Relaxed structures from a DFT study of Al substituting for Ni at the metastable form of the coincidence interface of NiAl(110) with N-terminated wurtzite AlN(000-1)

They can include metastable forms and reference structures, such as a clean host or a free molecule. Learned potentials proposed many of the starting structures, and made any amorphous part.

A periodic cell (Al99N44Ni53), relaxed in r2SCAN with the first 38 atoms held:
196
Lattice="0 8.0993 0 -11.4542 0 0 0.1889 -0.3385 24.4539" pbc="T T T"
N -10.871 3.323 20.532
N -3.589 7.029 20.545
N -6.723 7.764 20.53
N -9.821 0.411 20.607
N -1.492 1.144 20.635
N -4.625 1.876 20.607
N -7.736 2.589 20.554
N -2.55 4.084 20.575
N -5.661 4.83 20.601
N -8.753 5.549 20.598
N -0.423 6.28 20.581
Al -6.376 1.395 21.144
Al -10.5 5.042 21.148
Al -2.197 5.852 21.076
Al -5.342 6.616 21.146
Al -3.248 0.661 21.201
Al -9.485 2.189 21.177
Al -1.157 2.929 21.226
Al -7.391 4.315 21.241
Al -8.442 7.317 21.246
Al -0.1 -0.074 21.276
Al -4.289 3.638 21.269
Ni -6.408 7.71 23.436
Ni -9.312 3.598 23.514
Ni -3.569 7.716 23.55
Ni -0.73 3.635 23.642
Al -10.753 1.602 23.724
Al -7.868 1.613 23.695
Al -4.984 1.639 23.67
Al -2.144 1.629 23.71
Ni -6.478 3.649 23.66
Ni -3.63 3.664 23.713
Al -7.865 5.667 23.731
Al -5.024 5.658 23.745
Ni -9.245 7.667 23.692
Ni -0.677 7.699 23.726
Al -10.72 5.675 23.776
Al -2.141 5.668 23.79
Al -10.905 3.976 1.203
Al -8.063 3.976 1.212
Al -2.328 3.993 1.243
Al -8.01 8.036 1.21
Al -5.198 8.048 1.167
Al -2.35 8.044 1.221
Ni -9.467 1.934 1.257
Ni -6.605 1.98 1.254
Ni -3.772 1.982 1.284
Ni -0.907 1.956 1.284
Al -5.195 3.992 1.253
Ni -9.452 6.007 1.305
Ni -6.62 5.997 1.308
Ni -3.784 6.023 1.277
Ni -0.885 6.016 1.284
Al -10.897 8.033 1.252
Ni -3.756 -0.044 3.235
Ni -9.488 3.994 3.228
Ni -6.586 8.048 3.236
Al -10.917 1.97 3.264
Al -8.032 1.969 3.262
Al -5.165 1.975 3.278
Al -2.325 1.974 3.281
Ni -6.594 4 3.277
Ni -3.736 4 3.316
Ni -0.894 3.992 3.256
Al -10.918 6.019 3.288
Al -8.035 6.023 3.297
Al -5.161 6.025 3.296
Al -2.322 6.023 3.288
Ni -9.467 8.042 3.274
Ni -0.896 8.047 3.263
Ni -9.499 1.973 5.241
Al -8.062 4.005 5.23
Al -10.917 -0.045 5.295
Al -8.013 -0.047 5.264
Al -5.156 -0.047 5.288
Al -2.3 -0.047 5.282
Ni -6.559 1.99 5.261
Ni -3.706 1.983 5.33
Ni -0.907 1.977 5.292
Al -10.926 4.008 5.283
Al -5.134 4.005 5.319
Al -2.301 4.007 5.346
Ni -9.499 6.046 5.293
Ni -6.565 6.01 5.297
Ni -3.707 6.025 5.343
Ni -0.903 6.039 5.321
Al -8.023 1.974 7.17
Ni -6.658 4.007 7.211
Al -8.021 6.048 7.239
Ni -9.443 -0.047 7.3
Ni -6.573 -0.046 7.317
Ni -3.669 -0.03 7.267
Ni -0.899 -0.03 7.349
Al -10.907 1.979 7.261
Al -5.131 1.99 7.331
Ni -9.467 4.022 7.261
Al -10.913 6.036 7.323
Al -2.303 1.993 7.443
Ni -3.699 4.005 7.438
Ni -0.882 4.001 7.377
Al -5.136 6.048 7.353
Al -2.301 6.028 7.45
Ni -9.378 1.98 9.117
Ni -6.706 2.043 9.173
Al -5.406 4.071 9.192
Ni -9.373 6.026 9.226
Al -10.757 -0.075 9.326
Al -5.097 -0.012 9.253
Al -10.795 3.992 9.308
Al -8.094 4.011 9.32
Ni -6.7 6.086 9.278
Al -7.984 0.035 9.4
Al -2.241 -0.037 9.385
Ni -0.636 1.94 9.424
Al -2.269 4.002 9.443
Ni -0.701 5.992 9.519
Ni -3.988 2.183 9.7
Ni -3.893 5.955 9.69
Al -10.321 1.97 11.239
Ni -0.603 -0.03 11.265
Ni -3.664 0.144 11.251
Al -5.998 1.406 11.27
Ni -0.698 3.903 11.255
Ni -6.806 4.505 11.252
Al -10.508 5.904 11.325
Ni -8.116 6.756 11.292
Al -2.102 1.973 11.36
Al -4.283 3.92 11.392
Al -2.21 6.121 11.388
Al -5.53 6.545 11.397
N -9.603 2.143 12.998
N -6.358 1.443 13.103
N -1.274 2.883 13.06
N -7.406 4.356 13.131
N -10.588 5.163 13.099
N -8.465 7.309 13.15
N -0.161 -0.047 13.21
N -3.258 0.721 13.2
N -4.279 3.667 13.23
N -2.237 5.866 13.259
N -5.355 6.587 13.279
Al -7.808 2.614 13.584
Al -10.927 3.373 13.646
Al -9.854 0.374 13.669
Al -8.775 5.546 13.674
Al -6.754 7.785 13.721
Al -1.506 1.107 13.789
Al -4.623 1.89 13.758
Al -2.552 4.111 13.785
Al -5.715 4.818 13.776
Al -0.493 6.329 13.787
Al -3.612 7.072 13.777
N -7.784 2.591 15.534
N -9.846 0.392 15.585
N -4.643 1.876 15.641
N -10.899 3.343 15.555
N -8.804 5.533 15.591
N -6.729 7.771 15.624
N -1.512 1.14 15.659
N -2.546 4.077 15.664
N -5.682 4.803 15.658
N -0.465 6.284 15.668
N -3.593 7.032 15.676
Al -0.12 -0.048 16.218
Al -3.263 0.695 16.234
Al -6.402 1.429 16.184
Al -9.51 2.144 16.157
Al -1.169 2.893 16.222
Al -4.304 3.629 16.229
Al -7.437 4.341 16.176
Al -10.534 5.091 16.193
Al -2.214 5.842 16.234
Al -5.355 6.575 16.201
Al -8.477 7.3 16.174
N -0.128 -0.022 18.115
N -3.254 0.724 18.126
N -6.383 1.451 18.084
N -9.504 2.172 18.062
N -1.171 2.913 18.105
N -4.302 3.654 18.116
N -7.424 4.378 18.084
N -10.529 5.114 18.093
N -2.207 5.863 18.127
N -5.351 6.597 18.097
N -8.479 7.327 18.079
Al -6.734 7.786 18.64
Al -9.836 0.422 18.696
Al -1.502 1.162 18.722
Al -4.64 1.902 18.698
Al -7.763 2.627 18.659
Al -10.876 3.355 18.656
Al -2.555 4.095 18.686
Al -5.682 4.839 18.691
Al -8.782 5.573 18.686
Al -0.445 6.313 18.677
Al -3.603 7.056 18.654

A periodic cell (Al99N44Ni53), relaxed in r2SCAN with the first 38 atoms held:
196
Lattice="0 8.0993 0 -11.4542 0 0 0.1889 -0.3385 24.4539" pbc="T T T"
N -10.871 3.323 20.532
N -3.589 7.029 20.545
N -6.723 7.764 20.53
N -9.821 0.411 20.607
N -1.492 1.144 20.635
N -4.625 1.876 20.607
N -7.736 2.589 20.554
N -2.55 4.084 20.575
N -5.661 4.83 20.601
N -8.753 5.549 20.598
N -0.423 6.28 20.581
Al -6.376 1.395 21.144
Al -10.5 5.042 21.148
Al -2.197 5.852 21.076
Al -5.342 6.616 21.146
Al -3.248 0.661 21.201
Al -9.485 2.189 21.177
Al -1.157 2.929 21.226
Al -7.391 4.315 21.241
Al -8.442 7.317 21.246
Al -0.1 -0.074 21.276
Al -4.289 3.638 21.269
Ni -6.408 7.71 23.436
Ni -9.312 3.598 23.514
Ni -3.569 7.716 23.55
Ni -0.73 3.635 23.642
Al -10.753 1.602 23.724
Al -7.868 1.613 23.695
Al -4.984 1.639 23.67
Al -2.144 1.629 23.71
Ni -6.478 3.649 23.66
Ni -3.63 3.664 23.713
Al -7.865 5.667 23.731
Al -5.024 5.658 23.745
Ni -9.245 7.667 23.692
Ni -0.677 7.699 23.726
Al -10.72 5.675 23.776
Al -2.141 5.668 23.79
Al -10.895 3.99 1.206
Al -8.059 3.989 1.212
Al -5.194 4.004 1.244
Al -2.32 4.005 1.238
Al -8 8.051 1.208
Al -5.187 8.061 1.173
Al -2.348 8.058 1.229
Ni -9.461 1.945 1.258
Ni -6.598 1.993 1.255
Ni -3.765 1.998 1.288
Ni -0.902 1.97 1.287
Ni -9.446 6.024 1.307
Ni -6.614 6.012 1.305
Ni -3.779 6.033 1.276
Ni -0.881 6.031 1.285
Al -10.897 8.048 1.256
Ni -6.57 -0.019 3.24
Ni -9.467 4.03 3.239
Ni -9.448 -0.022 3.27
Ni -3.745 -0.013 3.274
Ni -0.899 -0.019 3.278
Al -10.908 2.005 3.265
Al -8.015 2.005 3.264
Al -5.153 2.003 3.28
Al -2.319 2.006 3.289
Ni -6.58 4.03 3.27
Ni -3.734 4.032 3.283
Ni -0.885 4.031 3.252
Al -10.906 6.056 3.287
Al -8.016 6.058 3.296
Al -5.152 6.064 3.293
Al -2.32 6.06 3.286
Ni -9.473 2.041 5.239
Al -8.006 4.063 5.247
Al -10.886 0.01 5.272
Al -7.995 0.01 5.26
Al -5.132 0.01 5.337
Al -2.322 0.011 5.337
Ni -6.53 2.04 5.263
Ni -3.706 2.041 5.344
Ni -0.901 2.024 5.294
Al -10.917 4.065 5.279
Al -5.131 4.06 5.301
Al -2.287 4.062 5.313
Ni -9.464 6.089 5.286
Ni -6.533 6.075 5.3
Ni -3.711 6.083 5.34
Ni -0.903 6.099 5.306
Al -10.884 2.068 7.249
Al -7.993 2.065 7.16
Ni -9.428 4.098 7.229
Al -7.983 6.11 7.237
Ni -9.418 0.027 7.29
Ni -6.598 0.034 7.325
Ni -0.828 0.046 7.284
Ni -6.547 4.096 7.294
Ni -3.702 4.078 7.323
Al -10.9 6.109 7.287
Al -5.118 2.06 7.362
Al -2.278 2.073 7.436
Ni -0.907 4.09 7.375
Al -5.116 6.126 7.391
Al -2.291 6.115 7.429
Ni -3.693 0.062 7.487
Ni -9.346 2.069 9.097
Ni -6.713 2.116 9.178
Al -10.754 4.112 9.241
Ni -9.383 6.124 9.171
Al -10.754 0.034 9.32
Al -2.082 0.089 9.324
Al -8.064 4.107 9.282
Al -5.223 4.126 9.344
Ni -6.684 6.128 9.316
Al -8.022 0.094 9.433
Al -5.301 0.07 9.382
Ni -0.562 2.099 9.437
Al -2.315 4.094 9.427
Ni -0.707 6.098 9.47
Ni -3.732 6.265 9.625
Ni -3.85 1.98 9.656
Al -10.26 2.059 11.222
Ni -0.446 4.098 11.238
Ni -0.669 0.043 11.26
Al -5.903 2.126 11.329
Ni -4.021 3.891 11.319
Ni -6.893 4.385 11.257
Al -10.492 6.098 11.313
Ni -8.152 6.694 11.272
Al -3.543 0.278 11.406
Al -1.942 2.334 11.35
Al -2.174 5.932 11.399
Al -5.365 6.169 11.352
N -9.609 2.133 13.006
N -10.634 5.144 13.035
N -6.344 1.455 13.057
N -1.29 2.864 13.136
N -7.439 4.336 13.147
N -8.482 7.291 13.114
N -0.182 -0.073 13.2
N -3.336 0.631 13.248
N -5.349 6.554 13.2
N -4.313 3.627 13.274
N -2.254 5.855 13.28
Al -7.819 2.591 13.599
Al -6.743 7.78 13.631
Al -9.872 0.365 13.652
Al -10.948 3.353 13.653
Al -8.801 5.526 13.651
Al -1.54 1.077 13.763
Al -4.648 1.886 13.809
Al -2.604 4.085 13.78
Al -5.717 4.773 13.753
Al -0.515 6.308 13.793
Al -3.646 6.985 13.859
N -7.793 2.57 15.54
N -9.859 0.379 15.57
N -1.535 1.112 15.647
N -10.907 3.331 15.559
N -5.703 4.798 15.65
N -8.827 5.52 15.571
N -6.735 7.757 15.569
N -4.654 1.852 15.676
N -2.56 4.064 15.674
N -0.474 6.266 15.67
N -3.615 7.001 15.719
Al -8.483 7.289 16.146
Al -0.132 -0.062 16.211
Al -6.417 1.404 16.184
Al -9.521 2.129 16.155
Al -1.186 2.872 16.209
Al -4.32 3.623 16.225
Al -7.453 4.33 16.164
Al -10.545 5.076 16.2
Al -5.388 6.558 16.212
Al -3.273 0.676 16.252
Al -2.218 5.814 16.252
N -0.133 -0.031 18.111
N -3.259 0.714 18.136
N -6.395 1.438 18.084
N -9.512 2.161 18.06
N -1.177 2.901 18.099
N -4.313 3.649 18.117
N -7.435 4.37 18.077
N -10.535 5.106 18.096
N -2.21 5.853 18.138
N -5.366 6.59 18.102
N -8.483 7.319 18.062
Al -6.745 7.779 18.646
Al -9.84 0.413 18.691
Al -1.506 1.153 18.723
Al -4.649 1.896 18.695
Al -7.771 2.62 18.656
Al -10.884 3.345 18.654
Al -2.562 4.084 18.685
Al -5.693 4.83 18.691
Al -8.786 5.567 18.683
Al -0.448 6.306 18.68
Al -3.611 7.046 18.656

A periodic cell (Al99N44Ni53), relaxed in r2SCAN with the first 38 atoms held:
196
Lattice="0 8.0993 0 -11.4542 0 0 0.1889 -0.3385 24.4539" pbc="T T T"
N -10.871 3.323 20.532
N -3.589 7.029 20.545
N -6.723 7.764 20.53
N -9.821 0.411 20.607
N -1.492 1.144 20.635
N -4.625 1.876 20.607
N -7.736 2.589 20.554
N -2.55 4.084 20.575
N -5.661 4.83 20.601
N -8.753 5.549 20.598
N -0.423 6.28 20.581
Al -6.376 1.395 21.144
Al -10.5 5.042 21.148
Al -2.197 5.852 21.076
Al -5.342 6.616 21.146
Al -3.248 0.661 21.201
Al -9.485 2.189 21.177
Al -1.157 2.929 21.226
Al -7.391 4.315 21.241
Al -8.442 7.317 21.246
Al -0.1 -0.074 21.276
Al -4.289 3.638 21.269
Ni -6.408 7.71 23.436
Ni -9.312 3.598 23.514
Ni -3.569 7.716 23.55
Ni -0.73 3.635 23.642
Al -10.753 1.602 23.724
Al -7.868 1.613 23.695
Al -4.984 1.639 23.67
Al -2.144 1.629 23.71
Ni -6.478 3.649 23.66
Ni -3.63 3.664 23.713
Al -7.865 5.667 23.731
Al -5.024 5.658 23.745
Ni -9.245 7.667 23.692
Ni -0.677 7.699 23.726
Al -10.72 5.675 23.776
Al -2.141 5.668 23.79
Al -10.924 3.963 1.212
Al -8.086 3.961 1.212
Al -5.215 3.976 1.247
Al -2.339 3.979 1.244
Al -8.03 8.021 1.212
Al -5.217 8.035 1.167
Al -2.367 8.031 1.222
Ni -9.49 1.919 1.257
Ni -0.921 1.943 1.287
Ni -6.628 1.966 1.253
Ni -3.785 1.971 1.283
Ni -9.472 5.993 1.303
Ni -6.64 5.981 1.315
Ni -3.799 6.008 1.283
Ni -0.9 6.005 1.282
Al -10.918 8.019 1.254
Ni -9.52 3.959 3.24
Ni -6.622 8.011 3.24
Ni -3.788 8.017 3.243
Al -10.955 1.937 3.273
Al -8.075 1.934 3.262
Al -5.198 1.936 3.266
Al -2.352 1.937 3.285
Ni -6.633 3.963 3.273
Ni -3.769 3.962 3.293
Ni -0.929 3.96 3.281
Al -10.951 5.98 3.291
Al -8.074 5.984 3.3
Al -5.195 5.989 3.297
Al -2.354 5.987 3.29
Ni -9.507 8.007 3.271
Ni -0.934 8.008 3.268
Ni -6.608 1.926 5.233
Al -8.087 3.951 5.247
Ni -9.556 1.927 5.254
Ni -3.763 1.927 5.302
Ni -0.963 1.913 5.324
Al -10.983 3.949 5.309
Al -5.197 3.949 5.298
Ni -9.552 5.976 5.305
Ni -6.615 5.962 5.294
Ni -3.762 5.961 5.335
Ni -0.955 5.981 5.325
Al -10.959 7.998 5.283
Al -8.073 7.995 5.257
Al -5.196 7.993 5.307
Al -2.383 7.995 5.304
Al -2.347 3.948 5.351
Al -8.077 1.913 7.149
Al -8.079 5.963 7.241
Al -10.997 1.91 7.309
Al -5.229 1.907 7.28
Ni -9.506 3.937 7.258
Ni -6.654 3.948 7.279
Al -10.989 5.953 7.343
Al -5.216 5.977 7.343
Ni -9.516 7.976 7.291
Ni -6.674 7.971 7.3
Ni -0.952 7.996 7.272
Al -2.368 1.91 7.437
Ni -3.813 3.934 7.366
Al -2.348 5.96 7.435
Ni -3.751 7.995 7.409
Ni -0.972 3.925 7.466
Ni -9.419 1.895 9.092
Ni -6.781 1.941 9.15
Ni -9.444 5.942 9.213
Al -5.351 -0.095 9.33
Al -10.793 3.895 9.306
Al -8.123 3.926 9.321
Ni -6.768 5.978 9.295
Al -10.874 7.954 9.285
Al -8.105 -0.064 9.398
Al -2.222 -0.118 9.392
Ni -4.055 1.907 9.416
Al -2.503 3.906 9.398
Al -5.36 3.981 9.361
Ni -3.891 6.003 9.463
Ni -0.721 1.954 9.702
Ni -0.739 5.813 9.658
Ni -3.808 -0.139 11.143
Al -10.152 1.798 11.246
Ni -0.571 -0.097 11.29
Al -2.642 1.788 11.349
Al -5.823 1.958 11.267
Ni -4.021 3.815 11.31
Ni -6.911 4.374 11.283
Al -5.416 6.168 11.345
Ni -8.142 6.652 11.291
Al -0.887 3.696 11.409
Al -10.467 5.915 11.351
Al -2.385 6.002 11.371
N -9.533 2.138 13.016
N -3.172 0.798 13.066
N -6.272 1.472 13.051
N -10.53 5.177 13.122
N -8.407 7.32 13.126
N -0.099 -0.022 13.211
N -1.122 3.009 13.176
N -7.371 4.362 13.181
N -5.296 6.595 13.197
N -4.23 3.682 13.276
N -2.186 5.895 13.252
Al -7.735 2.609 13.598
Al -6.679 7.809 13.639
Al -9.791 0.372 13.696
Al -1.411 1.186 13.743
Al -10.795 3.403 13.735
Al -8.722 5.57 13.691
Al -3.555 7.114 13.721
Al -4.571 1.937 13.761
Al -2.537 4.153 13.808
Al -5.642 4.814 13.762
Al -0.45 6.352 13.782
N -7.732 2.594 15.545
N -9.799 0.404 15.598
N -1.471 1.169 15.626
N -4.592 1.88 15.639
N -10.824 3.359 15.614
N -8.762 5.553 15.602
N -3.553 7.073 15.626
N -6.68 7.787 15.574
N -2.506 4.105 15.687
N -5.64 4.828 15.653
N -0.427 6.302 15.666
Al -0.086 -0.028 16.21
Al -3.213 0.717 16.231
Al -6.352 1.43 16.177
Al -9.451 2.15 16.186
Al -1.127 2.918 16.22
Al -4.267 3.647 16.221
Al -7.392 4.356 16.171
Al -10.49 5.12 16.215
Al -2.181 5.871 16.227
Al -5.314 6.599 16.178
Al -8.42 7.316 16.169
N -0.107 -0.009 18.11
N -3.225 0.733 18.121
N -6.355 1.454 18.079
N -9.474 2.177 18.079
N -1.148 2.923 18.105
N -4.282 3.661 18.113
N -7.399 4.386 18.082
N -10.507 5.131 18.107
N -2.19 5.88 18.122
N -5.323 6.61 18.082
N -8.447 7.337 18.075
Al -6.708 7.793 18.642
Al -9.813 0.426 18.697
Al -1.479 1.173 18.725
Al -4.618 1.911 18.696
Al -7.735 2.634 18.661
Al -10.854 3.364 18.657
Al -2.537 4.106 18.68
Al -5.66 4.849 18.685
Al -8.756 5.582 18.687
Al -0.429 6.327 18.679
Al -3.583 7.068 18.657

A periodic cell (Al99N44Ni53), relaxed in r2SCAN with the first 38 atoms held:
196
Lattice="0 8.0993 0 -11.4542 0 0 0.1889 -0.3385 24.4539" pbc="T T T"
N -10.871 3.323 20.532
N -3.589 7.029 20.545
N -6.723 7.764 20.53
N -9.821 0.411 20.607
N -1.492 1.144 20.635
N -4.625 1.876 20.607
N -7.736 2.589 20.554
N -2.55 4.084 20.575
N -5.661 4.83 20.601
N -8.753 5.549 20.598
N -0.423 6.28 20.581
Al -6.376 1.395 21.144
Al -10.5 5.042 21.148
Al -2.197 5.852 21.076
Al -5.342 6.616 21.146
Al -3.248 0.661 21.201
Al -9.485 2.189 21.177
Al -1.157 2.929 21.226
Al -7.391 4.315 21.241
Al -8.442 7.317 21.246
Al -0.1 -0.074 21.276
Al -4.289 3.638 21.269
Ni -6.408 7.71 23.436
Ni -9.312 3.598 23.514
Ni -3.569 7.716 23.55
Ni -0.73 3.635 23.642
Al -10.753 1.602 23.724
Al -7.868 1.613 23.695
Al -4.984 1.639 23.67
Al -2.144 1.629 23.71
Ni -6.478 3.649 23.66
Ni -3.63 3.664 23.713
Al -7.865 5.667 23.731
Al -5.024 5.658 23.745
Ni -9.245 7.667 23.692
Ni -0.677 7.699 23.726
Al -10.72 5.675 23.776
Al -2.141 5.668 23.79
Al -10.907 3.969 1.209
Al -8.073 3.967 1.211
Al -5.206 3.982 1.246
Al -2.327 3.983 1.239
Al -8.019 8.026 1.211
Al -5.206 8.041 1.166
Al -2.354 8.036 1.222
Ni -9.475 1.924 1.262
Ni -0.906 1.946 1.287
Ni -6.617 1.972 1.257
Ni -3.777 1.976 1.284
Ni -9.458 5.998 1.309
Ni -6.633 5.988 1.309
Ni -3.788 6.015 1.276
Ni -0.885 6.007 1.281
Al -10.903 8.023 1.256
Ni -9.492 3.968 3.247
Ni -6.604 8.022 3.24
Ni -3.767 8.038 3.241
Al -10.926 1.947 3.267
Al -8.045 1.945 3.262
Al -5.186 1.949 3.27
Al -2.327 1.949 3.275
Ni -6.614 3.976 3.275
Ni -3.749 3.969 3.288
Ni -0.9 3.968 3.265
Al -10.925 5.994 3.29
Al -8.052 5.997 3.304
Al -5.166 6.003 3.276
Al -2.336 6.001 3.276
Ni -9.479 8.02 3.283
Ni -0.906 8.022 3.273
Ni -9.505 1.946 5.234
Ni -6.596 1.946 5.251
Ni -3.73 1.947 5.281
Ni -0.912 1.941 5.295
Al -10.933 3.974 5.307
Al -8.061 3.966 5.272
Al -5.161 3.963 5.303
Al -2.318 3.971 5.329
Ni -9.522 6.002 5.307
Ni -6.542 5.975 5.252
Ni -3.738 5.985 5.319
Ni -0.939 6.014 5.289
Al -10.915 8.023 5.309
Al -8.037 8.017 5.281
Al -5.172 8.019 5.306
Al -2.344 8.022 5.301
Al -7.959 5.981 7.147
Al -8.053 1.935 7.192
Ni -6.613 -0.088 7.347
Ni -0.928 -0.049 7.306
Al -10.936 1.94 7.275
Al -5.141 1.941 7.272
Ni -6.597 3.958 7.297
Al -10.995 6 7.28
Ni -3.728 -0.081 7.374
Al -2.338 1.952 7.388
Ni -9.483 4.021 7.358
Ni -3.751 3.977 7.379
Ni -0.927 3.962 7.395
Al -5.17 6.005 7.359
Al -2.322 5.992 7.408
Ni -9.435 7.947 7.397
Ni -9.447 1.913 9.138
Ni -6.603 1.965 9.129
Al -10.902 -0.024 9.312
Al -8.029 3.793 9.335
Al -10.9 3.856 9.347
Al -9.312 6.007 9.318
Ni -6.782 6.019 9.306
Al -5.214 -0.055 9.352
Al -2.244 -0.11 9.384
Al -5.292 4.044 9.361
Al -2.386 3.966 9.425
Al -7.958 0.113 9.529
Ni -0.882 1.893 9.456
Ni -3.868 1.976 9.457
Ni -0.724 5.93 9.535
Ni -3.788 6.035 9.509
Ni -3.667 -0.018 11.215
Ni -0.862 3.769 11.245
Ni -0.635 -0.095 11.296
Al -10.4 1.957 11.275
Al -5.779 2.003 11.286
Ni -4.022 3.883 11.307
Ni -6.915 4.446 11.282
Al -5.338 6.221 11.344
Ni -8.227 6.657 11.286
Al -10.7 5.765 11.439
Al -2.277 5.941 11.414
Al -2.413 1.981 11.519
N -6.305 1.479 13.039
N -9.605 2.151 13.005
N -3.204 0.776 13.107
N -1.241 2.901 13.121
N -8.447 7.316 13.124
N -0.142 -0.039 13.215
N -7.409 4.369 13.163
N -10.576 5.185 13.22
N -5.328 6.593 13.199
N -4.268 3.666 13.261
N -2.216 5.891 13.297
Al -7.793 2.614 13.577
Al -6.714 7.811 13.631
Al -9.832 0.378 13.672
Al -10.918 3.39 13.685
Al -8.765 5.567 13.708
Al -3.589 7.099 13.741
Al -1.453 1.132 13.807
Al -4.601 1.922 13.774
Al -2.558 4.127 13.781
Al -5.676 4.809 13.751
Al -0.491 6.352 13.841
N -7.766 2.593 15.53
N -9.831 0.399 15.588
N -4.622 1.875 15.647
N -10.88 3.349 15.591
N -5.668 4.821 15.646
N -8.784 5.548 15.615
N -3.588 7.063 15.645
N -6.71 7.785 15.567
N -1.501 1.149 15.669
N -2.533 4.093 15.676
N -0.458 6.304 15.708
Al -0.104 -0.033 16.237
Al -3.249 0.705 16.247
Al -6.387 1.429 16.172
Al -9.492 2.151 16.163
Al -1.161 2.91 16.229
Al -4.291 3.643 16.218
Al -7.417 4.349 16.17
Al -10.519 5.103 16.206
Al -2.215 5.858 16.232
Al -5.347 6.592 16.18
Al -8.45 7.315 16.165
N -0.118 -0.011 18.128
N -3.246 0.729 18.133
N -6.375 1.452 18.076
N -9.492 2.175 18.068
N -1.166 2.92 18.113
N -4.298 3.659 18.112
N -7.413 4.381 18.082
N -10.521 5.122 18.105
N -2.209 5.874 18.129
N -5.344 6.606 18.084
N -8.463 7.336 18.075
Al -6.724 7.791 18.64
Al -9.824 0.427 18.698
Al -1.495 1.17 18.727
Al -4.635 1.909 18.695
Al -7.753 2.631 18.657
Al -10.869 3.36 18.655
Al -2.553 4.103 18.682
Al -5.675 4.845 18.684
Al -8.771 5.578 18.682
Al -0.442 6.319 18.675
Al -3.6 7.062 18.657
